Relaxed structures from a DFT study of the Σ13 (320)[001] symmetric tilt grain boundary in diamond-cubic Si

They can include metastable forms and reference structures, such as a clean host or a free molecule. Learned potentials proposed many of the starting structures, and made any amorphous part.

One form of the boundary (Si80), relaxed in r2SCAN:
80
Lattice="5.4442 0 0 2.7221 9.8147 0 0 0 30.1915" pbc="T T T"
Si 6.271 9.448 0.238
Si 4.924 1.479 0.714
Si 3.564 3.374 1.008
Si 4.942 5.274 1.271
Si 3.621 7.201 1.559
Si 4.916 9.096 2.157
Si 0.788 1.119 2.677
Si 2.189 2.985 2.897
Si 6.292 4.9 3.151
Si 2.226 6.843 3.357
Si 6.377 8.707 3.986
Si 4.927 0.744 4.715
Si 3.417 2.573 4.876
Si 4.804 4.443 4.921
Si 3.618 6.4 5.136
Si 5.444 7.744 5.875
Si 1.826 6.4 6.615
Si 6.085 4.443 6.83
Si 2.027 2.573 6.874
Si 0.517 0.744 7.036
Si 4.511 8.707 7.765
Si 3.219 6.843 8.394
Si 4.597 4.9 8.6
Si 3.255 2.985 8.854
Si 4.656 1.119 9.074
Si 5.972 9.096 9.594
Si 7.268 7.201 10.192
Si 5.946 5.274 10.48
Si 1.88 3.374 10.743
Si 0.52 1.479 11.037
Si 4.618 9.448 11.513
Si 3.239 7.589 12.015
Si 4.574 5.669 12.34
Si 3.233 3.755 12.639
Si 4.606 1.857 12.941
Si 3.239 0 13.423
Si 7.328 7.958 13.905
Si 5.955 6.06 14.207
Si 1.851 4.146 14.506
Si 5.961 2.226 14.831
Si 1.895 0.367 15.333
Si 3.242 8.336 15.809
Si 4.602 6.44 16.104
Si 3.224 4.54 16.367
Si 4.546 2.613 16.654
Si 3.25 0.719 17.252
Si 7.378 8.695 17.773
Si 5.977 6.83 17.992
Si 1.875 4.914 18.247
Si 5.941 2.972 18.452
Si 1.789 1.108 19.082
Si 3.239 9.071 19.811
Si 3.363 5.372 20.017
Si 4.75 7.242 19.972
Si 4.548 3.415 20.232
Si 2.722 2.07 20.971
Si 6.34 3.415 21.71
Si 2.082 5.372 21.925
Si 6.139 7.242 21.97
Si 7.649 9.071 22.131
Si 3.655 1.108 22.86
Si 4.948 2.972 23.49
Si 3.57 4.914 23.695
Si 4.911 6.83 23.95
Si 3.511 8.695 24.169
Si 2.194 0.719 24.69
Si 0.898 2.613 25.288
Si 2.22 4.54 25.575
Si 6.286 6.44 25.838
Si 7.646 8.336 26.133
Si 3.549 0.367 26.609
Si 4.928 2.226 27.111
Si 3.593 4.146 27.436
Si 4.934 6.06 27.735
Si 3.561 7.958 28.037
Si 2.205 0 28.519
Si 0.839 1.857 29.001
Si 2.211 3.755 29.303
Si 6.315 5.669 29.602
Si 2.206 7.589 29.927

The cleaved cell (Si80), relaxed in r2SCAN:
80
Lattice="5.4442 0 0 2.7221 9.8147 0 0 0 43.1915" pbc="T T F"
Si 6.596 8.927 6.998
Si 5.802 4.681 7.164
Si 7.038 6.745 7.626
Si 1.324 2.739 8.094
Si 0.285 0.509 8.166
Si 4.772 8.765 8.568
Si 3.452 6.813 8.973
Si 4.623 4.789 9.25
Si 3.163 2.923 9.622
Si 4.562 1.081 10.131
Si 5.955 9.02 10.565
Si 7.357 7.135 10.824
Si 5.965 5.223 11.175
Si 1.881 3.36 11.591
Si 0.522 1.477 11.97
Si 4.571 9.39 12.415
Si 3.219 7.499 12.779
Si 4.619 5.635 13.094
Si 3.267 3.736 13.462
Si 4.601 1.828 13.839
Si 5.957 9.77 14.282
Si 7.321 7.895 14.691
Si 5.953 6.013 15.008
Si 1.861 4.115 15.324
Si 5.976 2.195 15.697
Si 1.9 0.325 16.186
Si 3.243 8.286 16.607
Si 4.604 6.396 16.913
Si 3.227 4.504 17.194
Si 4.551 2.583 17.507
Si 3.259 0.68 18.094
Si 7.382 8.648 18.584
Si 5.979 6.789 18.809
Si 1.877 4.878 19.075
Si 5.947 2.938 19.298
Si 1.794 1.069 19.918
Si 3.245 9.026 20.632
Si 3.368 5.334 20.844
Si 4.755 7.201 20.796
Si 4.551 3.378 21.071
Si 2.725 2.034 21.804
Si 6.345 3.379 22.543
Si 2.086 5.335 22.754
Si 6.142 7.202 22.8
Si 7.653 9.029 22.959
Si 3.661 1.068 23.687
Si 4.948 2.936 24.315
Si 3.573 4.878 24.525
Si 4.916 6.791 24.785
Si 3.517 8.653 25.003
Si 2.198 0.681 25.513
Si 0.902 2.579 26.106
Si 2.22 4.504 26.403
Si 6.29 6.401 26.679
Si 7.653 8.291 26.972
Si 3.558 0.326 27.425
Si 4.927 2.196 27.926
Si 3.591 4.115 28.267
Si 4.932 6.014 28.578
Si 3.56 7.903 28.888
Si 4.929 9.771 29.322
Si 0.872 1.837 29.789
Si 2.229 3.739 30.155
Si 6.281 5.616 30.468
Si 2.185 7.517 30.774
Si 6.295 9.414 31.207
Si 4.93 1.469 31.649
Si 3.574 3.334 32.068
Si 4.968 5.25 32.415
Si 3.566 7.142 32.631
Si 4.893 9.016 33.055
Si 0.775 1.034 33.608
Si 2.233 2.902 33.988
Si 6.511 4.931 34.26
Si 2.378 6.894 34.628
Si 6.054 8.446 35.022
Si 4.38 0.855 35.127
Si 4.649 4.87 35.598
Si 3.422 2.799 36.066
Si 4.201 7.061 36.193

The cleaved cell (Si80), relaxed in r2SCAN:
80
Lattice="5.4442 0 0 2.7221 9.8147 0 0 0 43.1915" pbc="T T F"
Si 3.902 6.699 6.97
Si 4.569 0.154 7.484
Si 4.38 4.528 7.662
Si 3.629 2.264 7.931
Si 5.757 8.069 8.139
Si 2.074 6.511 8.579
Si 6.212 4.585 9.034
Si 1.82 2.536 9.346
Si 0.376 0.659 9.556
Si 4.59 8.66 10.092
Si 3.252 6.814 10.573
Si 4.636 4.916 10.836
Si 3.279 2.982 11.203
Si 4.62 1.088 11.554
Si 5.951 9.06 11.98
Si 7.294 7.167 12.417
Si 5.954 5.265 12.769
Si 1.895 3.384 13.09
Si 0.538 1.483 13.433
Si 4.601 9.416 13.876
Si 3.226 7.549 14.298
Si 4.584 5.659 14.647
Si 3.248 3.753 14.985
Si 4.611 1.854 15.311
Si 5.968 9.798 15.762
Si 7.33 7.931 16.208
Si 5.956 6.047 16.527
Si 1.852 4.14 16.844
Si 5.97 2.217 17.188
Si 1.902 0.353 17.671
Si 3.248 8.318 18.121
Si 4.606 6.428 18.429
Si 3.229 4.533 18.704
Si 4.547 2.605 19.001
Si 3.256 0.704 19.588
Si 7.385 8.68 20.095
Si 5.983 6.819 20.321
Si 1.879 4.906 20.584
Si 5.948 2.964 20.79
Si 1.792 1.095 21.414
Si 3.247 9.055 22.143
Si 4.758 7.231 22.307
Si 3.37 5.364 22.353
Si 4.554 3.408 22.562
Si 2.73 2.062 23.296
Si 6.348 3.406 24.032
Si 2.087 5.361 24.263
Si 6.143 7.228 24.311
Si 7.654 9.053 24.47
Si 3.664 1.097 25.181
Si 4.955 2.966 25.807
Si 3.576 4.903 26.034
Si 4.916 6.815 26.298
Si 3.516 8.677 26.519
Si 2.201 0.706 27.002
Si 0.911 2.607 27.596
Si 2.229 4.532 27.919
Si 6.291 6.423 28.193
Si 7.648 8.309 28.491
Si 3.549 0.351 28.915
Si 4.926 2.219 29.4
Si 3.619 4.146 29.78
Si 4.967 6.047 30.119
Si 3.555 7.909 30.409
Si 4.905 9.795 30.799
Si 0.852 1.874 31.263
Si 2.212 3.763 31.632
Si 6.305 5.634 32.04
Si 2.254 7.546 32.373
Si 6.292 9.424 32.648
Si 4.897 1.483 33.101
Si 3.498 3.328 33.6
Si 4.955 5.2 33.959
Si 3.782 7.221 34.228
Si 5.109 9.164 34.645
Si 0.624 0.909 35.062
Si 1.661 3.14 35.13
Si 7.372 7.149 35.585
Si 6.13 5.087 36.045
Si 6.929 9.327 36.221
